Relaxed structures from a DFT study of Si(nPr)(OMe)3 adsorbed on bare β-Mo2N(001)

They can include metastable forms and reference structures, such as a clean host or a free molecule. Learned potentials proposed many of the starting structures, and made any amorphous part.

A slab (C6H16Mo64N32O3Si), relaxed in r2SCAN+rVV10 with the first 48 atoms held:
122
Lattice="12.0144 0 0 0 12.0144 0 0 0 30" pbc="T T F"
Mo 3.004 0 5
Mo 9.011 0 5
Mo 0 3.004 5
Mo 6.007 3.004 5
Mo 3.004 6.007 5
Mo 9.011 6.007 5
Mo 0 9.011 5
Mo 6.007 9.011 5
N 4.505 1.502 5.111
N 10.513 1.502 5.111
N 1.502 4.505 5.111
N 7.509 4.505 5.111
N 4.505 7.509 5.111
N 10.513 7.509 5.111
N 1.502 10.513 5.111
N 7.509 10.513 5.111
Mo 0 0 5.221
Mo 6.007 0 5.221
Mo 3.004 3.004 5.221
Mo 9.011 3.004 5.221
Mo 0 6.007 5.221
Mo 6.007 6.007 5.221
Mo 3.004 9.011 5.221
Mo 9.011 9.011 5.221
Mo 1.502 1.502 6.975
Mo 7.509 1.502 6.975
Mo 4.505 4.505 6.975
Mo 10.513 4.505 6.975
Mo 1.502 7.509 6.975
Mo 7.509 7.509 6.975
Mo 4.505 10.513 6.975
Mo 10.513 10.513 6.975
N 3.004 0 7.085
N 9.011 0 7.085
N 0 3.004 7.085
N 6.007 3.004 7.085
N 3.004 6.007 7.085
N 9.011 6.007 7.085
N 0 9.011 7.085
N 6.007 9.011 7.085
Mo 4.505 1.502 7.196
Mo 10.513 1.502 7.196
Mo 1.502 4.505 7.196
Mo 7.509 4.505 7.196
Mo 4.505 7.509 7.196
Mo 10.513 7.509 7.196
Mo 1.502 10.513 7.196
Mo 7.509 10.513 7.196
N 1.506 1.497 9.077
N 7.5 1.491 9.053
N 4.51 4.499 9.073
N 10.508 4.5 9.088
N 1.512 7.518 9.085
N 7.504 7.514 9.076
N 4.526 10.534 9.071
N 10.505 10.517 9.074
Mo 6.011 -0.001 9.248
Mo 3.002 3.004 9.183
Mo 9 2.992 9.179
Mo 0.002 6.008 9.181
Mo 6.007 6.009 9.177
Mo 3.013 9.018 9.17
Mo 9.012 9.008 9.183
Mo 0.002 12.013 9.177
Mo 9.013 0.025 9.32
Mo 0.003 3.006 9.305
Mo 6.029 3.006 9.315
Mo 3.002 6.002 9.303
Mo 9.016 6.012 9.303
Mo 5.984 9 9.31
Mo 12.01 9.008 9.302
Mo 2.99 11.989 9.308
Mo 4.51 1.529 10.996
Mo 10.545 1.506 10.959
Mo 1.506 4.503 10.972
Mo 7.517 4.543 10.957
Mo 4.505 7.483 10.96
Mo 10.512 7.511 10.972
Mo 1.476 10.509 10.958
Mo 7.532 10.506 11.003
Mo 1.488 1.496 11.061
Mo 7.595 1.612 11.096
Mo 4.502 4.521 11.057
Mo 10.538 4.532 11.073
Mo 1.466 7.473 11.07
Mo 7.505 7.5 11.061
Mo 4.398 10.408 11.084
Mo 10.534 10.514 11.057
N 2.984 3.021 11.346
N 2.938 8.943 11.349
N 9.036 8.992 11.343
N 9.063 3.059 11.362
N 6.007 6.007 11.375
N 12.01 6 11.381
N 0.002 12.013 11.379
N 5.97 11.969 11.489
O 4.858 1.424 13.11
O 7.417 10.853 13.129
Si 6.188 0.181 13.243
H 3.683 10.915 13.257
O 7.364 1.404 13.369
H 4.95 9.637 13.376
H 5.422 3.333 13.684
H 9.206 0.528 13.795
H 8.945 9.681 13.826
C 4.747 2.523 13.995
H 3.717 2.884 13.988
C 4.338 10.352 13.958
H 9.065 2.282 14.078
C 7.947 10.003 14.13
C 8.552 1.325 14.164
H 2.801 8.87 14.308
H 7.319 9.112 14.254
C 5.266 11.358 14.655
C 3.429 9.556 14.882
H 5.018 2.218 15.011
H 8.019 10.529 15.085
H 4.659 0.051 15.223
H 8.288 1.144 15.209
H 2.777 10.224 15.449
H 5.904 10.825 15.363
H 4.017 8.97 15.591

A slab (C6H16Mo64N32O3Si), relaxed in r2SCAN+rVV10 with the first 48 atoms held:
122
Lattice="12.0144 0 0 0 12.0144 0 0 0 30" pbc="T T F"
Mo 3.004 0 5
Mo 9.011 0 5
Mo 0 3.004 5
Mo 6.007 3.004 5
Mo 3.004 6.007 5
Mo 9.011 6.007 5
Mo 0 9.011 5
Mo 6.007 9.011 5
N 4.505 1.502 5.111
N 10.513 1.502 5.111
N 1.502 4.505 5.111
N 7.509 4.505 5.111
N 4.505 7.509 5.111
N 10.513 7.509 5.111
N 1.502 10.513 5.111
N 7.509 10.513 5.111
Mo 0 0 5.221
Mo 6.007 0 5.221
Mo 3.004 3.004 5.221
Mo 9.011 3.004 5.221
Mo 0 6.007 5.221
Mo 6.007 6.007 5.221
Mo 3.004 9.011 5.221
Mo 9.011 9.011 5.221
Mo 1.502 1.502 6.975
Mo 7.509 1.502 6.975
Mo 4.505 4.505 6.975
Mo 10.513 4.505 6.975
Mo 1.502 7.509 6.975
Mo 7.509 7.509 6.975
Mo 4.505 10.513 6.975
Mo 10.513 10.513 6.975
N 3.004 0 7.085
N 9.011 0 7.085
N 0 3.004 7.085
N 6.007 3.004 7.085
N 3.004 6.007 7.085
N 9.011 6.007 7.085
N 0 9.011 7.085
N 6.007 9.011 7.085
Mo 4.505 1.502 7.196
Mo 10.513 1.502 7.196
Mo 1.502 4.505 7.196
Mo 7.509 4.505 7.196
Mo 4.505 7.509 7.196
Mo 10.513 7.509 7.196
Mo 1.502 10.513 7.196
Mo 7.509 10.513 7.196
N 7.519 7.497 9.029
N 1.495 1.507 9.082
N 7.511 1.496 9.077
N 4.508 4.511 9.074
N 10.519 4.508 9.088
Mo 6.022 6.016 9.15
N 1.51 7.508 9.067
N 4.507 10.51 9.069
N 10.504 10.509 9.074
Mo 11.997 0.003 9.186
Mo 2.999 3.021 9.184
Mo 9.016 3.001 9.186
Mo 0.01 6.011 9.191
Mo 3.018 9.035 9.151
Mo 8.995 8.996 9.16
Mo 5.978 11.997 9.176
Mo 2.999 0.001 9.299
Mo 9.017 0.007 9.309
Mo 6.004 2.994 9.3
Mo 12.01 3.004 9.311
Mo 3 6.005 9.309
Mo 8.999 6.013 9.314
Mo 0.012 9.016 9.3
Mo 6.025 8.992 9.302
Mo 4.497 1.497 10.969
Mo 10.508 1.509 10.967
Mo 1.489 4.505 10.965
Mo 7.498 4.492 10.964
Mo 4.488 7.513 11.008
Mo 10.518 7.517 10.966
Mo 1.513 10.517 10.971
Mo 7.515 10.512 11.008
Mo 1.522 1.484 11.067
Mo 7.509 1.549 11.062
Mo 4.479 4.446 11.057
Mo 10.485 4.518 11.075
Mo 1.444 7.493 11.059
Mo 7.479 7.535 11.105
Mo 4.622 10.446 11.134
Mo 10.586 10.533 11.058
N 5.998 0.07 11.307
N 6.005 5.965 11.263
N 2.959 9.031 11.255
N 9.057 9.016 11.274
N 0.009 0.028 11.386
N 2.976 3 11.386
N 9.019 3.004 11.386
N 12 5.99 11.386
O 4.572 7.697 13.128
O 7.29 10.387 13.104
O 7.054 7.916 13.198
Si 5.829 9.205 13.197
H 2.667 6.98 13.409
H 9.132 11.119 13.628
H 6.289 6.092 13.851
C 3.372 7.692 13.87
H 2.905 8.684 13.898
H 8.867 9.401 14.04
C 8.398 10.388 13.989
C 7.029 6.841 14.14
H 8.026 6.395 14.151
H 4.081 11.27 14.577
H 5.74 11.795 14.661
H 3.562 7.351 14.894
C 5.473 9.678 15.003
H 8.071 10.695 14.987
H 6.787 7.228 15.132
C 5.011 11.132 15.141
H 4.736 9.021 15.467
H 6.397 9.538 15.579
C 4.799 11.552 16.589
H 4.46 0.573 16.662
H 4.051 10.919 17.074
H 5.725 11.461 17.163

A slab (C6H16Mo64N32O3Si), relaxed in r2SCAN+rVV10 with the first 48 atoms held:
122
Lattice="12.0144 0 0 0 12.0144 0 0 0 30" pbc="T T F"
Mo 3.004 0 5
Mo 9.011 0 5
Mo 0 3.004 5
Mo 6.007 3.004 5
Mo 3.004 6.007 5
Mo 9.011 6.007 5
Mo 0 9.011 5
Mo 6.007 9.011 5
N 4.505 1.502 5.111
N 10.513 1.502 5.111
N 1.502 4.505 5.111
N 7.509 4.505 5.111
N 4.505 7.509 5.111
N 10.513 7.509 5.111
N 1.502 10.513 5.111
N 7.509 10.513 5.111
Mo 0 0 5.221
Mo 6.007 0 5.221
Mo 3.004 3.004 5.221
Mo 9.011 3.004 5.221
Mo 0 6.007 5.221
Mo 6.007 6.007 5.221
Mo 3.004 9.011 5.221
Mo 9.011 9.011 5.221
Mo 1.502 1.502 6.975
Mo 7.509 1.502 6.975
Mo 4.505 4.505 6.975
Mo 10.513 4.505 6.975
Mo 1.502 7.509 6.975
Mo 7.509 7.509 6.975
Mo 4.505 10.513 6.975
Mo 10.513 10.513 6.975
N 3.004 0 7.085
N 9.011 0 7.085
N 0 3.004 7.085
N 6.007 3.004 7.085
N 3.004 6.007 7.085
N 9.011 6.007 7.085
N 0 9.011 7.085
N 6.007 9.011 7.085
Mo 4.505 1.502 7.196
Mo 10.513 1.502 7.196
Mo 1.502 4.505 7.196
Mo 7.509 4.505 7.196
Mo 4.505 7.509 7.196
Mo 10.513 7.509 7.196
Mo 1.502 10.513 7.196
Mo 7.509 10.513 7.196
N 1.514 1.514 9.041
N 7.504 1.507 9.076
N 4.486 4.485 9.053
N 10.517 4.502 9.077
N 1.507 7.505 9.075
N 7.5 7.499 9.089
N 4.5 10.519 9.075
N 10.521 10.521 9.085
Mo 0.019 0.022 9.175
Mo 6.006 0.002 9.182
Mo 2.999 2.993 9.238
Mo 9.009 3.007 9.182
Mo 5.983 5.987 9.187
Mo 12.01 6.013 9.179
Mo 3.002 9.013 9.18
Mo 9.011 9.015 9.185
Mo 2.984 0 9.319
Mo 9.018 0.004 9.301
Mo 0.006 2.985 9.316
Mo 6.01 3.025 9.32
Mo 3.02 5.998 9.316
Mo 9.005 6.004 9.303
Mo 0.003 9.015 9.301
Mo 6.004 9.003 9.301
Mo 4.547 1.467 10.988
Mo 10.499 1.494 10.966
Mo 7.536 4.515 10.96
Mo 1.455 4.557 10.994
Mo 4.508 7.528 10.964
Mo 10.508 7.512 10.965
Mo 1.488 10.487 10.959
Mo 7.506 10.515 10.965
Mo 1.46 1.442 11.112
Mo 7.553 1.498 11.061
Mo 10.5 4.489 11.062
Mo 4.593 4.572 11.114
Mo 1.515 7.528 11.06
Mo 7.539 7.538 11.074
Mo 4.508 10.481 11.059
Mo 10.485 10.484 11.071
N 11.982 6.04 11.341
N 6.031 11.997 11.341
N 11.976 11.976 11.339
N 9.014 3.005 11.383
N 6.057 6.062 11.36
N 3.003 9.013 11.38
N 9.009 9.015 11.383
N 2.959 3.051 11.524
O 1.865 1.569 13.201
O 4.478 4.125 13.183
H 1.836 5.2 13.196
O 4.432 1.623 13.312
Si 3.214 2.806 13.279
H 0.589 3.938 13.468
H 3.581 11.779 13.719
H 6.377 3.54 13.764
H 0.803 11.989 13.926
C 1.317 4.59 13.973
H 5.344 11.931 13.962
C 4.383 0.418 14.079
C 5.567 4.208 14.086
H 5.932 5.237 14.106
C 1.073 0.991 14.223
H 11.863 6.148 14.289
H 0.15 1.566 14.365
C 2.37 3.726 14.689
C 0.572 5.569 14.868
H 4.223 0.656 15.135
H 5.247 3.917 15.092
H 1.624 0.951 15.165
H 3.061 4.378 15.226
H 1.267 6.266 15.342
H 1.869 3.092 15.423
H 0.034 5.036 15.656

A slab (C6H16Mo64N32O3Si), relaxed in r2SCAN+rVV10 with the first 48 atoms held:
122
Lattice="12.0144 0 0 0 12.0144 0 0 0 30" pbc="T T F"
Mo 3.004 0 5
Mo 9.011 0 5
Mo 0 3.004 5
Mo 6.007 3.004 5
Mo 3.004 6.007 5
Mo 9.011 6.007 5
Mo 0 9.011 5
Mo 6.007 9.011 5
N 4.505 1.502 5.111
N 10.513 1.502 5.111
N 1.502 4.505 5.111
N 7.509 4.505 5.111
N 4.505 7.509 5.111
N 10.513 7.509 5.111
N 1.502 10.513 5.111
N 7.509 10.513 5.111
Mo 0 0 5.221
Mo 6.007 0 5.221
Mo 3.004 3.004 5.221
Mo 9.011 3.004 5.221
Mo 0 6.007 5.221
Mo 6.007 6.007 5.221
Mo 3.004 9.011 5.221
Mo 9.011 9.011 5.221
Mo 1.502 1.502 6.975
Mo 7.509 1.502 6.975
Mo 4.505 4.505 6.975
Mo 10.513 4.505 6.975
Mo 1.502 7.509 6.975
Mo 7.509 7.509 6.975
Mo 4.505 10.513 6.975
Mo 10.513 10.513 6.975
N 3.004 0 7.085
N 9.011 0 7.085
N 0 3.004 7.085
N 6.007 3.004 7.085
N 3.004 6.007 7.085
N 9.011 6.007 7.085
N 0 9.011 7.085
N 6.007 9.011 7.085
Mo 4.505 1.502 7.196
Mo 10.513 1.502 7.196
Mo 1.502 4.505 7.196
Mo 7.509 4.505 7.196
Mo 4.505 7.509 7.196
Mo 10.513 7.509 7.196
Mo 1.502 10.513 7.196
Mo 7.509 10.513 7.196
N 1.5 1.502 9.021
N 10.512 4.501 9.025
N 7.515 1.502 9.075
Mo 2.986 2.998 9.142
N 4.501 4.507 9.073
N 1.502 7.504 9.073
N 7.508 7.513 9.086
N 4.51 10.511 9.087
N 10.513 10.52 9.079
Mo 0.017 0.015 9.168
Mo 9.027 3.017 9.161
Mo 5.994 6.015 9.188
Mo 12.007 5.985 9.154
Mo 3.012 8.999 9.188
Mo 9.005 9.025 9.191
Mo 6.023 12.009 9.19
Mo 2.995 0.009 9.308
Mo 9.011 0.001 9.305
Mo 0.007 3.012 9.329
Mo 6.006 3.005 9.302
Mo 3.042 6.046 9.286
Mo 9.022 6.001 9.31
Mo 0.006 9.016 9.304
Mo 6.007 9.01 9.314
Mo 4.524 1.51 10.958
Mo 10.537 1.534 11.024
Mo 7.489 4.497 10.96
Mo 4.504 7.506 10.978
Mo 10.519 7.533 10.959
Mo 1.495 10.489 10.963
Mo 7.51 10.512 10.97
Mo 1.511 1.516 11.11
Mo 7.463 1.48 11.062
Mo 1.415 4.407 11.067
Mo 4.535 4.536 11.062
Mo 10.527 4.541 11.117
Mo 1.536 7.537 11.061
Mo 7.534 7.494 11.071
Mo 4.492 10.536 11.072
Mo 10.492 10.479 11.064
N 3.064 3.006 11.26
N 8.976 3.017 11.271
N 0.015 6.06 11.266
N 0.013 11.976 11.283
N 6.016 6.028 11.385
N 3.027 9.017 11.386
N 8.995 9.013 11.391
N 6.005 11.997 11.391
O 10.943 1.99 13.148
O 1.407 1.745 13.177
Si 0.219 3.218 13.228
O 10.73 4.467 13.219
H 10.063 6.396 13.475
H 2.049 11.876 13.675
H 9.115 2.693 13.857
C 10.761 5.684 13.941
H 11.763 6.128 13.943
H 0.357 0.214 14.115
C 1.367 0.631 14.056
H 9.45 0.951 14.077
C 9.881 1.955 14.102
H 2.799 3.228 14.697
H 2.326 4.906 14.68
C 0.69 3.548 15.041
H 10.434 5.516 14.972
H 1.706 0.933 15.051
H 10.273 2.16 15.101
C 2.157 3.957 15.203
H 0.052 4.299 15.509
H 0.514 2.621 15.602
C 2.574 4.091 16.662
H 3.62 4.393 16.755
H 2.452 3.143 17.192
H 1.963 4.836 17.178

A slab (C6H16Mo64N32O3Si), relaxed in rev-vdW-DF2 with the first 48 atoms held:
122
Lattice="12.0456 0 0 0 12.0456 0 0 0 30.078" pbc="T T F"
Mo 3.012 0 5.013
Mo 9.034 0 5.013
Mo 0 3.012 5.013
Mo 6.023 3.012 5.013
Mo 3.012 6.023 5.013
Mo 9.034 6.023 5.013
Mo 0 9.034 5.013
Mo 6.023 9.034 5.013
N 4.517 1.506 5.124
N 10.54 1.506 5.124
N 1.506 4.517 5.124
N 7.529 4.517 5.124
N 4.517 7.529 5.124
N 10.54 7.529 5.124
N 1.506 10.54 5.124
N 7.529 10.54 5.124
Mo 0 0 5.235
Mo 6.023 0 5.235
Mo 3.012 3.012 5.235
Mo 9.034 3.012 5.235
Mo 0 6.023 5.235
Mo 6.023 6.023 5.235
Mo 3.012 9.034 5.235
Mo 9.034 9.034 5.235
Mo 1.506 1.506 6.993
Mo 7.529 1.506 6.993
Mo 4.517 4.517 6.993
Mo 10.54 4.517 6.993
Mo 1.506 7.529 6.993
Mo 7.529 7.529 6.993
Mo 4.517 10.54 6.993
Mo 10.54 10.54 6.993
N 3.012 0 7.103
N 9.034 0 7.103
N 0 3.012 7.103
N 6.023 3.012 7.103
N 3.012 6.023 7.103
N 9.034 6.023 7.103
N 0 9.034 7.103
N 6.023 9.034 7.103
Mo 4.517 1.506 7.215
Mo 10.54 1.506 7.215
Mo 1.506 4.517 7.215
Mo 7.529 4.517 7.215
Mo 4.517 7.529 7.215
Mo 10.54 7.529 7.215
Mo 1.506 10.54 7.215
Mo 7.529 10.54 7.215
N 1.51 1.501 9.103
N 7.519 1.495 9.086
N 4.522 4.51 9.099
N 10.536 4.512 9.111
N 1.513 7.535 9.108
N 7.523 7.533 9.102
N 10.532 10.544 9.101
N 4.535 10.559 9.101
Mo 3.012 3.01 9.208
Mo 9.025 3.002 9.204
Mo 0.002 6.023 9.201
Mo 6.023 6.024 9.198
Mo 3.017 9.038 9.193
Mo 9.034 9.034 9.209
Mo 0.002 12.044 9.198
Mo 9.035 0.02 9.338
Mo 0.003 3.013 9.323
Mo 6.042 3.012 9.334
Mo 3.01 6.019 9.322
Mo 9.038 6.026 9.322
Mo 6.004 9.025 9.328
Mo 12.042 9.032 9.321
Mo 2.999 12.025 9.325
Mo 6.026 12.043 9.281
Mo 4.519 1.534 11.036
Mo 10.571 1.51 10.997
Mo 1.508 4.517 11.011
Mo 7.536 4.551 10.997
Mo 4.516 7.507 10.998
Mo 10.542 7.528 11.011
Mo 1.485 10.536 10.998
Mo 7.552 10.53 11.045
Mo 1.492 1.5 11.094
Mo 7.612 1.609 11.133
Mo 4.516 4.537 11.089
Mo 10.564 4.542 11.105
Mo 1.476 7.499 11.102
Mo 7.525 7.517 11.094
Mo 4.417 10.448 11.115
Mo 10.563 10.543 11.091
N 0.004 -0.001 11.396
N 2.993 3.031 11.368
N 9.085 3.063 11.384
N 6.023 6.024 11.393
N 12.044 6.018 11.397
N 2.954 8.974 11.373
N 9.06 9.015 11.365
N 5.986 12.001 11.527
O 4.857 1.43 13.152
O 7.442 10.868 13.173
Si 6.198 0.176 13.295
H 3.717 10.875 13.31
O 7.385 1.41 13.409
H 4.991 9.602 13.513
H 5.405 3.35 13.746
H 9.244 0.553 13.865
H 8.962 9.663 13.869
C 4.725 2.529 14.045
H 3.685 2.886 14.023
C 4.367 10.344 14.056
C 8.567 1.345 14.228
H 9.07 2.318 14.153
C 7.957 9.993 14.172
H 7.314 9.101 14.279
H 2.813 8.875 14.449
C 5.279 11.39 14.723
C 3.433 9.596 15.002
H 4.981 2.216 15.072
H 8.027 10.511 15.141
H 4.659 0.066 15.275
H 8.284 1.156 15.276
H 2.762 10.296 15.523
H 5.934 10.891 15.452
H 4.009 9.044 15.761

A slab (C6H16Mo64N32O3Si), relaxed in vdW-DF2 with the first 48 atoms held:
122
Lattice="12.3616 0 0 0 12.3616 0 0 0 30.867" pbc="T T F"
Mo 3.091 0 5.144
Mo 9.271 0 5.144
Mo 0 3.091 5.144
Mo 6.181 3.091 5.144
Mo 3.091 6.181 5.144
Mo 9.271 6.181 5.144
Mo 0 9.271 5.144
Mo 6.181 9.271 5.144
N 4.635 1.545 5.259
N 10.817 1.545 5.259
N 1.545 4.635 5.259
N 7.726 4.635 5.259
N 4.635 7.726 5.259
N 10.817 7.726 5.259
N 1.545 10.817 5.259
N 7.726 10.817 5.259
Mo 0 0 5.372
Mo 6.181 0 5.372
Mo 3.091 3.091 5.372
Mo 9.271 3.091 5.372
Mo 0 6.181 5.372
Mo 6.181 6.181 5.372
Mo 3.091 9.271 5.372
Mo 9.271 9.271 5.372
Mo 1.545 1.545 7.177
Mo 7.726 1.545 7.177
Mo 4.635 4.635 7.177
Mo 10.817 4.635 7.177
Mo 1.545 7.726 7.177
Mo 7.726 7.726 7.177
Mo 4.635 10.817 7.177
Mo 10.817 10.817 7.177
N 3.091 0 7.29
N 9.271 0 7.29
N 0 3.091 7.29
N 6.181 3.091 7.29
N 3.091 6.181 7.29
N 9.271 6.181 7.29
N 0 9.271 7.29
N 6.181 9.271 7.29
Mo 4.635 1.545 7.404
Mo 10.817 1.545 7.404
Mo 1.545 4.635 7.404
Mo 7.726 4.635 7.404
Mo 4.635 7.726 7.404
Mo 10.817 7.726 7.404
Mo 1.545 10.817 7.404
Mo 7.726 10.817 7.404
N 4.642 4.623 9.35
N 1.55 1.538 9.354
N 7.712 1.528 9.363
N 10.811 4.63 9.371
Mo 0.009 6.187 9.447
Mo 6.178 6.183 9.444
N 1.552 7.733 9.357
N 7.718 7.731 9.353
Mo 3.087 9.264 9.421
N 4.657 10.838 9.353
N 10.802 10.823 9.352
Mo 0.003 12.358 9.445
Mo 3.095 3.088 9.457
Mo 9.265 3.081 9.466
Mo 9.271 9.274 9.459
Mo 9.264 0.024 9.644
Mo 0.01 3.1 9.611
Mo 6.201 3.082 9.636
Mo 3.087 6.171 9.609
Mo 9.283 6.192 9.609
Mo 6.151 9.25 9.612
Mo 12.351 9.268 9.61
Mo 3.066 12.33 9.611
Mo 6.178 12.35 9.569
Mo 10.864 1.543 11.302
Mo 1.549 4.632 11.319
Mo 7.727 4.686 11.301
Mo 4.635 7.71 11.305
Mo 10.815 7.726 11.319
Mo 1.531 10.813 11.305
Mo 1.534 1.541 11.4
Mo 4.634 1.558 11.359
Mo 4.64 4.662 11.394
Mo 10.852 4.674 11.417
Mo 1.52 7.702 11.407
Mo 7.723 7.72 11.397
Mo 4.532 10.719 11.404
Mo 7.734 10.8 11.368
Mo 10.846 10.828 11.398
Mo 7.865 1.717 11.453
N 3.073 3.118 11.668
N 9.362 3.18 11.72
N 0.009 6.187 11.704
N 6.181 6.192 11.701
N 3.037 9.217 11.683
N 9.306 9.253 11.666
N 0.013 12.359 11.707
N 6.08 12.25 11.929
O 4.973 1.446 13.535
O 7.639 11.156 13.548
Si 6.347 0.173 13.683
O 7.548 1.426 13.756
H 5.484 3.378 14.169
H 9.198 9.965 14.218
H 3.879 10.906 14.161
H 9.412 0.681 14.396
C 4.807 2.559 14.443
H 3.774 2.904 14.389
H 5.225 9.793 14.398
H 9.138 2.432 14.602
C 8.227 10.316 14.57
C 8.684 1.445 14.677
H 7.588 9.448 14.768
C 4.637 10.577 14.887
C 5.554 11.78 15.248
H 5.031 2.245 15.466
H 8.365 10.882 15.494
H 8.331 1.276 15.697
H 4.95 0.17 15.762
H 3.274 9.139 15.803
H 6.312 11.445 15.962
C 3.909 9.975 16.105
H 3.276 10.724 16.59
H 4.627 9.608 16.844
